Relaxed structures: I4/mmm In(101) on Pnma SrSnO3(001)

10 cells of In(101) on 2 of SrSnO3(001), with [10-1] along [100]; the film is strained by −0.8% and −2.3% in the plane and +2.7% along its normal. The learned potential PET-MAD placed the film on the substrate, for up to three pairs of terminations. DFT then relaxed up to 6 Å on each side of the interface, with the rest of the substrate held and the rest of the film rigid, and the same atoms of each slab alone.

The strained slab of I4/mmm In(101) alone (In50), relaxed in r2SCAN+rVV10:
50
Lattice="5.7189 0 0 0 16.1619 0 0 0 24" pbc="T T F"
In 5.365 1.221 6.371
In 2.505 2.837 6.371
In 5.365 4.454 6.371
In 2.505 6.07 6.371
In 5.365 7.686 6.371
In 2.505 9.302 6.371
In 5.365 10.918 6.371
In 2.505 12.534 6.371
In 5.365 14.151 6.371
In 2.505 15.767 6.371
In 3.511 1.214 9.208
In 0.651 2.83 9.208
In 3.511 4.446 9.208
In 0.651 6.062 9.208
In 3.511 7.679 9.208
In 0.651 9.295 9.208
In 3.511 10.911 9.208
In 0.651 12.527 9.208
In 3.511 14.143 9.208
In 0.651 15.76 9.208
In 1.551 1.216 11.981
In 4.411 2.833 11.981
In 1.551 4.449 11.981
In 4.411 6.065 11.981
In 1.551 7.681 11.981
In 4.411 9.297 11.981
In 1.551 10.914 11.981
In 4.411 12.53 11.981
In 1.551 14.146 11.981
In 4.411 15.762 11.981
In 5.39 1.208 14.699
In 2.531 2.824 14.699
In 5.39 4.44 14.699
In 2.531 6.057 14.699
In 5.39 7.673 14.699
In 2.531 9.289 14.699
In 5.39 10.905 14.699
In 2.531 12.521 14.699
In 5.39 14.138 14.699
In 2.531 15.754 14.699
In 3.512 1.211 17.45
In 0.652 2.827 17.45
In 3.512 4.443 17.45
In 0.652 6.059 17.45
In 3.512 7.676 17.45
In 0.652 9.292 17.45
In 3.512 10.908 17.45
In 0.652 12.524 17.45
In 3.512 14.14 17.45
In 0.652 15.756 17.45

The interface (In50O84Sn28Sr28), relaxed in r2SCAN+rVV10:
190
Lattice="5.7189 0 0 0 16.1619 0 0 0 46.08" pbc="T T F"
O 3.877 4.15 6.844
O 3.877 12.231 6.844
O 1.741 7.946 6.946
O 1.741 16.027 6.946
O 0.167 2.074 7.61
O 0.167 10.155 7.61
Sr 2.769 2.086 7.742
Sr 2.769 10.167 7.742
Sr 2.857 6.077 7.937
Sr 2.857 14.158 7.937
Sn 5.439 4.011 8.034
Sn 5.439 12.092 8.034
Sn 0.165 0.056 8.074
Sn 0.165 8.137 8.074
O 5.6 6.061 8.28
O 5.6 14.142 8.28
O 4.072 0.272 9.055
O 4.072 8.353 9.055
O 1.373 3.887 9.344
O 1.373 11.968 9.344
O 4.222 3.526 9.519
O 4.222 11.607 9.519
O 1.148 0.187 9.816
O 1.148 8.268 9.816
O 2.856 6.059 10.465
O 2.856 14.14 10.465
Sn 2.881 0.006 10.848
Sn 2.881 8.087 10.848
Sr 5.653 2.052 10.882
Sn 2.849 4.03 10.862
Sr 0.142 6.07 10.89
Sr 5.653 10.133 10.882
Sn 2.849 12.111 10.862
Sr 0.142 14.151 10.89
O 2.812 2.007 11.273
O 2.812 10.088 11.273
O 4.475 4.323 12.108
O 4.475 7.799 12.108
O 4.475 12.404 12.108
O 4.475 15.88 12.108
O 1.615 4.323 12.483
O 1.615 7.799 12.483
O 1.615 12.404 12.483
O 1.615 15.88 12.483
O 0.071 2.02 13.345
O 0.071 10.101 13.345
Sn 0 0 13.725
Sn 0 4.04 13.725
Sr 3.007 6.061 13.696
Sn 0 8.081 13.725
Sn 0 12.121 13.725
Sr 3.007 14.142 13.696
Sr 2.712 2.02 13.754
Sr 2.712 10.101 13.754
O 5.648 6.061 14.105
O 5.648 14.142 14.105
O 4.103 0.282 14.967
O 4.103 3.758 14.967
O 4.103 8.363 14.967
O 4.103 11.839 14.967
O 1.244 0.282 15.342
O 1.244 3.758 15.342
O 1.244 8.363 15.342
O 1.244 11.839 15.342
O 2.789 6.061 16.204
O 2.789 14.142 16.204
Sn 2.859 0 16.584
Sr 5.571 2.02 16.555
Sn 2.859 4.04 16.584
Sr 0.148 6.061 16.613
Sn 2.859 8.081 16.584
Sr 5.571 10.101 16.555
Sn 2.859 12.121 16.584
Sr 0.148 14.142 16.613
O 2.93 2.02 16.965
O 2.93 10.101 16.965
O 4.475 4.323 17.826
O 4.475 7.799 17.826
O 4.475 12.404 17.826
O 4.475 15.88 17.826
O 1.615 4.323 18.201
O 1.615 7.799 18.201
O 1.615 12.404 18.201
O 1.615 15.88 18.201
O 0.071 2.02 19.063
O 0.071 10.101 19.063
Sn 0 0 19.443
Sn 0 4.04 19.443
Sr 3.007 6.061 19.414
Sn 0 8.081 19.443
Sn 0 12.121 19.443
Sr 3.007 14.142 19.414
Sr 2.712 2.02 19.472
Sr 2.712 10.101 19.472
O 5.648 6.061 19.824
O 5.648 14.142 19.824
O 4.103 0.282 20.685
O 4.103 3.758 20.685
O 4.103 8.363 20.685
O 4.103 11.839 20.685
O 1.271 3.735 21.01
O 1.245 11.828 21.034
O 1.236 0.3 21.053
O 1.23 8.334 21.07
O 2.777 14.142 21.885
O 2.882 6.051 21.958
Sr 5.604 2.059 22.279
Sn 2.829 4.025 22.302
Sn 2.855 8.074 22.295
Sr 5.595 10.115 22.307
Sn 2.834 12.135 22.294
Sr 0.108 14.054 22.287
Sn 2.854 16.146 22.275
Sr 0.055 6.05 22.351
O 2.891 10.102 22.625
O 2.945 1.998 22.668
O 4.519 15.792 23.482
O 4.467 7.863 23.581
O 4.294 4.194 23.75
O 1.373 4.378 23.724
O 4.326 12.379 23.678
O 1.437 12.475 23.799
O 1.599 7.767 23.919
O 1.654 15.861 23.904
O 0.298 1.94 24.811
O 0.175 10.1 24.8
Sr 2.959 6.013 25.015
Sr 2.863 10.12 25.049
Sr 2.877 2.076 25.128
Sr 2.943 14.087 25.073
Sn 5.698 16.15 25.081
Sn 5.716 8.108 25.238
Sn 0.112 4.005 25.342
Sn 0.119 12.11 25.368
O 5.471 6.069 25.696
O 0.589 14.448 25.954
O 3.998 0.088 26.183
O 1.977 4.071 26.316
O 4.008 8.383 26.413
O 1.936 11.914 26.475
In 1.757 7.938 27.927
In 4.885 6.244 28.014
In 4.747 3.135 28.106
In 4.254 12.517 28.052
In 1.104 14.35 28.142
In 4.539 9.402 28.33
In 4.012 15.893 28.313
In 2.044 4.684 28.35
In 1.551 11.03 28.42
In 1.336 1.297 28.613
In 3.147 8.072 30.863
In 0.409 12.856 30.939
In 3.328 1.614 31.108
In 0.379 3.304 31.081
In 0.289 6.513 31.119
In 3.201 4.865 31.246
In 3.264 11.341 31.185
In 0.36 9.646 31.297
In 3.262 14.524 31.253
In 0.366 16.071 31.262
In 5.357 1.597 33.994
In 2.498 3.214 33.994
In 5.357 4.83 33.994
In 2.498 6.446 33.994
In 5.357 8.062 33.994
In 2.498 9.678 33.994
In 5.357 11.295 33.994
In 2.498 12.911 33.994
In 5.357 14.527 33.994
In 2.498 16.143 33.994
In 1.518 1.589 36.712
In 4.378 3.205 36.712
In 1.518 4.822 36.712
In 4.378 6.438 36.712
In 1.518 8.054 36.712
In 4.378 9.67 36.712
In 1.518 11.286 36.712
In 4.378 12.902 36.712
In 1.518 14.519 36.712
In 4.378 16.135 36.712
In 3.396 1.592 39.463
In 0.537 3.208 39.463
In 3.396 4.824 39.463
In 0.537 6.44 39.463
In 3.396 8.057 39.463
In 0.537 9.673 39.463
In 3.396 11.289 39.463
In 0.537 12.905 39.463
In 3.396 14.521 39.463
In 0.537 16.137 39.463
